Ag2BiSbF8 (I4/mmm)

Ag2BiSbF8 was modelled from AgBiF4 (P4/mmm; itself a constructed crystal) by replacing 50% of the Bi by Sb in an ordered pattern.

How was it computed?
VASP relaxed the cell in r2SCAN, with PBE PAW potentials (F, Ag, Sb, Bi_d), a 520 eV cutoff, Gaussian smearing of 0.02 eV. A copy was also relaxed with the hybrid HSE06 (VASP) and PBEsol (GPAW).

Computing times, on virtual CPUs of a shared Intel Xeon server
Method | k-points | One run
r2SCAN (VASP) | 5×5×5 | not given
PBEsol (GPAW) | 5×5×5 | 2.7 min on 2 CPUs
SCAN (GPAW) | 5×5×5 | 3.9 min on 4 CPUs
rMS-RPBEl (VASP) | 5×5×5 | not given
CAM-B3LYP (VASP) | 3×3×3 | not given
HSE06 (VASP) | 3×3×3 | not given
One run is the wall time to compute the 12-atom cell from scratch, at fixed geometry with those k-points, plus any analysis of its bands, orbitals and charges, which differs between methods. Semilocal runs correct the energies, forces and stresses of CAM-B3LYP (VASP) and HSE06 (VASP) for a coarse k-mesh, and a single run's time leaves them out.

A machine-learned potential finds that this structure, once disturbed, distorts and gains at least 15 meV per atom. Spin-orbit coupling is left out of the properties listed below, though the crystal holds Bi and Sb. The HSE06 k-mesh is coarse, which can put its gap about 0.05 eV off.

Where are the atoms?
The crystal is tetragonal, I4/mmm (No. 139), with a = 5.531 Å, c = 11.635 Å. Its sites are F 16m (0.254, 0.254, 0.1119); Ag 4d (0, 1/2, 1/4); Sb 2b (0, 0, 1/2); Bi 2a (0, 0, 0).

What is known of its stability?
At 0 K, PBEsol finds it unstable, with imaginary vibration at the zone centre (down to 94i cm⁻¹), though local-orbital WC in the program SIESTA finds no imaginary vibration at the zone centre.

What does the calculation predict?
Method | Band gap (eV) | Formation energy (eV/atom) | Volume per atom (Å³) | Bulk modulus (GPa)
r2SCAN | 2.26 | −2.055 | 14.83 | 85
HSE06 | 3.52 | −1.947 | 15.20 | n/a
PBEsol | 1.78 | −1.826 | 14.73 | 82

In r2SCAN the gap is indirect; the valence edge is mainly Ag d; the conduction edge is mainly Bi p and Sb p. CAM-B3LYP typically makes a semiconductor's gap 2.5 eV too wide. The hybrid CAM-B3LYP in the program VASP disagrees on the band gap, giving 6.52 eV.